Relaxed structures: C2/m CuAl(001) on Fm-3m VN(100)

1 cell of CuAl(001) on 3 of VN(100), with [010] along [001]; the film is strained by +3.1% and +0.9% in the plane and −1.5% along its normal. The learned potential PET-MAD placed the film on the substrate, for up to three pairs of terminations. DFT then relaxed up to 6 Å on each side of the interface, with the rest of the substrate held and the rest of the film rigid, and the same atoms of each slab alone.

The interface (15 Al, 15 Cu, 18 N and 18 V atoms), relaxed in r2SCAN+rVV10:
66
Lattice="2.8987 2.8987 0 -5.7975 2.8987 0 0 0 40.32" pbc="T T F"
N -5.793 2.902 6.543
N -2.894 2.902 6.543
N 0.005 2.902 6.543
V -1.449 1.45 6.792
V 1.45 1.45 6.792
V -1.449 4.349 6.792
V -2.897 2.895 8.593
V 0.002 2.895 8.593
V -2.897 5.794 8.593
N -1.445 1.447 8.704
N -4.344 4.346 8.704
N -1.445 4.346 8.704
N 0 0 10.739
V -1.449 1.449 10.739
V 1.449 1.449 10.739
N -2.899 2.899 10.739
N 0 2.899 10.739
V -1.449 4.348 10.739
N 1.367 1.424 12.75
V -0.09 2.903 12.714
V -2.871 2.983 12.717
V -2.933 5.643 12.738
N -1.464 1.427 12.796
N -1.419 4.377 12.826
N 0.016 0.031 14.764
N -2.942 2.853 14.781
N 0.03 2.925 14.802
V -4.283 4.371 14.787
V -1.427 1.52 14.935
V -1.513 4.281 14.975
V -0.087 2.88 16.739
V -2.783 2.965 16.73
V -2.899 5.75 16.731
N 1.444 1.448 16.837
N -1.462 1.41 17.035
N -1.389 4.408 17.047
Al -1.146 1.14 18.933
Cu -4.328 4.352 18.865
Al -1.721 4.674 18.933
Cu -2.737 2.776 20.126
Cu -0.106 3.01 20.145
Al 1.417 1.505 21.382
Al -1.436 4.362 21.656
Al -1.453 1.473 21.844
Cu -2.838 5.764 23.026
Cu -3.098 3.119 23.091
Al 0.993 1.933 24.334
Cu -1.497 1.522 24.37
Al -1.091 4.014 24.404
Cu -2.795 5.727 25.633
Cu -3.061 3.074 25.704
Al -1.532 1.575 26.919
Al 1.372 1.552 27.132
Al -1.523 4.425 27.351
Cu -0.256 0.274 28.635
Cu 0.009 2.927 28.562
Al -1.968 1.998 29.88
Al -4.026 4.052 29.942
Cu -1.552 4.477 29.887
Cu -0.251 0.279 31.125
Cu 0.035 2.891 31.128
Al -1.683 4.602 32.433
Al -1.435 1.46 32.798
Al 1.312 1.608 32.866
Cu -2.927 2.95 33.826
Cu -0.336 3.259 33.894

The strained slab of C2/m CuAl(001) alone (15 Al and 15 Cu atoms), relaxed in r2SCAN+rVV10:
30
Lattice="2.8987 2.8987 0 -5.7975 2.8987 0 0 0 28" pbc="T T F"
Cu -4.179 4.257 6.544
Al -1.751 4.724 6.536
Al -0.795 0.876 6.729
Cu -2.58 2.658 7.61
Cu -0.001 2.978 7.681
Al -4.277 4.358 8.988
Al -1.344 4.321 9.209
Al -1.368 1.449 9.456
Cu -2.731 5.71 10.638
Cu -3.004 3.077 10.687
Al 1.095 1.881 11.92
Cu -1.395 1.471 11.957
Al -0.989 3.963 11.991
Cu -2.692 5.676 13.22
Cu -2.959 3.023 13.291
Al -1.429 1.524 14.506
Al 1.474 1.501 14.719
Al -1.421 4.373 14.937
Cu 0.112 2.876 16.149
Cu -0.154 0.223 16.221
Al -1.865 1.947 17.467
Al -3.924 4.001 17.529
Cu -1.45 4.426 17.474
Cu -0.149 0.228 18.712
Cu 0.137 2.84 18.715
Al -1.581 4.551 20.02
Al -1.333 1.409 20.385
Al 1.415 1.557 20.453
Cu -2.824 2.899 21.413
Cu -0.234 3.208 21.48

The interface (15 Al, 15 Cu, 18 N and 18 V atoms), relaxed in r2SCAN+rVV10:
66
Lattice="2.8987 2.8987 0 -5.7975 2.8987 0 0 0 40.32" pbc="T T F"
N -5.793 2.902 6.555
N -2.894 2.902 6.555
N 0.005 2.902 6.555
V -1.449 1.45 6.803
V 1.45 1.45 6.803
V -1.449 4.349 6.803
V -2.897 2.895 8.605
V 0.002 2.895 8.605
V -2.897 5.794 8.605
N -1.445 1.447 8.716
N -4.344 4.346 8.716
N -1.445 4.346 8.716
N 0 0 10.751
V -1.449 1.449 10.751
V 1.449 1.449 10.751
N -2.899 2.899 10.751
N 0 2.899 10.751
V -1.449 4.348 10.751
V -3.025 2.89 12.716
V -5.687 2.968 12.749
N -1.478 1.442 12.805
N 1.501 1.522 12.781
V -0.019 2.831 12.757
N -1.48 4.299 12.784
V 1.343 1.452 14.823
N -2.927 2.892 14.821
N 0.068 2.962 14.814
V -1.422 4.263 14.837
N -2.915 5.763 14.818
V -1.368 1.534 14.915
V -0.109 0.14 16.769
V -2.794 2.794 16.762
V -0.122 2.788 16.773
N -4.346 4.311 16.846
N -1.497 4.347 16.87
N -1.541 1.378 16.977
Cu -4.279 4.266 18.786
Cu -1.563 4.441 18.798
Al -0.072 2.945 19.966
Al -0.103 0.084 20.087
Al -2.91 2.876 20.325
Cu -1.417 1.391 21.6
Cu 1.242 1.627 21.623
Cu -2.99 2.963 22.891
Al -0.496 3.369 22.851
Al -2.584 5.451 22.927
Cu -1.392 1.372 24.157
Cu 1.24 1.617 24.227
Al -3.028 3.017 25.442
Al -0.125 2.995 25.656
Al -0.121 0.069 25.874
Cu -1.487 4.369 27.086
Cu -1.752 1.716 27.158
Cu -0.149 0.12 28.422
Al -3.457 3.429 28.385
Al 0.257 2.613 28.456
Cu -1.721 1.691 29.733
Cu -1.446 4.315 29.689
Al -0.18 0.145 30.908
Al -3.103 3.073 31.156
Al -0.172 3.039 31.393
Cu 1.37 1.502 32.685
Cu -1.867 4.739 32.746
Al -0.732 0.707 33.662
Cu -0.256 3.131 33.837
Al -2.698 2.672 33.856

The strained slab of C2/m CuAl(001) alone (15 Al and 15 Cu atoms), relaxed in r2SCAN+rVV10:
30
Lattice="2.8987 2.8987 0 -5.7975 2.8987 0 0 0 28" pbc="T T F"
Cu -4.206 4.277 6.55
Cu -1.653 4.623 6.597
Al -0.072 3.042 7.541
Al -0.28 0.353 7.551
Al -2.849 2.916 7.96
Cu -1.401 1.474 9.296
Cu 1.23 1.737 9.27
Cu -3.004 3.078 10.521
Al -0.52 3.494 10.454
Al -2.594 5.562 10.521
Cu -1.403 1.486 11.782
Cu 1.229 1.731 11.853
Al -3.039 3.131 13.068
Al -0.136 3.108 13.281
Al -0.132 0.183 13.5
Cu -1.498 4.483 14.711
Cu -1.764 1.83 14.784
Cu -0.161 0.234 16.047
Al -3.468 3.543 16.011
Al 0.245 2.726 16.081
Cu -1.457 4.429 17.314
Cu -1.733 1.805 17.359
Al -0.191 0.259 18.533
Al -3.115 3.187 18.781
Al -0.184 3.152 19.019
Cu 1.359 1.615 20.31
Cu -1.878 4.853 20.372
Al -0.743 0.821 21.288
Al -2.709 2.786 21.481
Cu -0.267 3.245 21.463

The interface (15 Al, 15 Cu, 18 N and 18 V atoms), relaxed in r2SCAN+rVV10:
66
Lattice="2.8987 2.8987 0 -5.7975 2.8987 0 0 0 40.32" pbc="T T F"
N -5.793 2.902 6.554
N -2.894 2.902 6.554
N 0.005 2.902 6.554
V -1.449 1.45 6.803
V 1.45 1.45 6.803
V -1.449 4.349 6.803
V -2.897 2.895 8.604
V 0.002 2.895 8.604
V -2.897 5.794 8.604
N -1.445 1.447 8.715
N -4.344 4.346 8.715
N -1.445 4.346 8.715
N 0 0 10.75
V -1.449 1.449 10.75
V 1.449 1.449 10.75
N -2.899 2.899 10.75
N 0 2.899 10.75
V -1.449 4.348 10.75
V -5.676 2.933 12.728
V -3.045 2.862 12.72
N -1.462 1.441 12.8
N 1.488 1.514 12.782
V -0.016 2.87 12.78
N -1.492 4.274 12.777
V 1.371 1.433 14.837
N -2.898 2.905 14.817
N 0.057 2.967 14.818
V -1.427 4.348 14.816
N -2.916 5.764 14.823
V -1.356 1.518 14.898
V -0.119 2.797 16.741
V -0.103 0.153 16.776
V -2.778 2.803 16.773
N -4.348 4.326 16.861
N -1.473 4.346 16.876
N -1.528 1.386 16.974
Cu -4.182 4.195 18.786
Cu -1.62 4.524 18.805
Al -0.445 0.452 19.932
Al -2.479 2.481 19.986
Cu -0.005 2.902 20.003
Cu -4.222 4.225 21.263
Cu -1.571 4.472 21.29
Al -0.054 2.966 22.532
Al -0.056 0.058 22.723
Al -2.921 2.927 22.94
Cu -1.409 1.426 24.159
Cu 1.224 1.672 24.231
Cu -2.971 2.975 25.495
Al -0.481 3.385 25.459
Al -2.564 5.467 25.529
Cu -1.369 1.382 26.758
Cu 1.263 1.628 26.829
Al -3.005 3.028 28.044
Al -0.102 3.005 28.258
Al -0.098 0.08 28.476
Cu -1.737 1.742 29.715
Cu -1.459 4.373 29.689
Cu -0.144 0.15 30.971
Al 0.272 2.636 31.019
Al -3.445 3.457 30.974
Cu -1.721 1.732 32.333
Cu -1.449 4.361 32.299
Al -0.138 0.143 33.521
Al -0.033 2.938 33.829
Al -3.156 3.166 33.814

The strained slab of C2/m CuAl(001) alone (15 Al and 15 Cu atoms), relaxed in r2SCAN+rVV10:
30
Lattice="2.8987 2.8987 0 -5.7975 2.8987 0 0 0 28" pbc="T T F"
Cu -4.121 4.202 6.483
Cu -1.727 4.708 6.5
Al -0.476 0.557 7.449
Al -2.498 2.581 7.5
Cu -0.029 3.009 7.638
Cu -4.261 4.337 8.949
Cu -1.582 4.568 8.968
Al -0.078 3.068 10.168
Al -0.098 0.173 10.336
Al -2.931 3.024 10.559
Cu -1.437 1.528 11.8
Cu 1.197 1.773 11.873
Cu -2.998 3.076 13.136
Al -0.508 3.487 13.1
Al -2.592 5.569 13.17
Cu -1.397 1.484 14.399
Cu 1.236 1.73 14.47
Al -3.032 3.129 15.685
Al -0.129 3.107 15.899
Al -0.125 0.181 16.117
Cu -1.486 4.475 17.331
Cu -1.764 1.844 17.356
Cu -0.171 0.252 18.612
Al -3.472 3.559 18.615
Al 0.244 2.738 18.66
Cu -1.477 4.463 19.94
Cu -1.748 1.833 19.974
Al -0.165 0.245 21.162
Al -0.061 3.039 21.47
Al -3.183 3.268 21.455
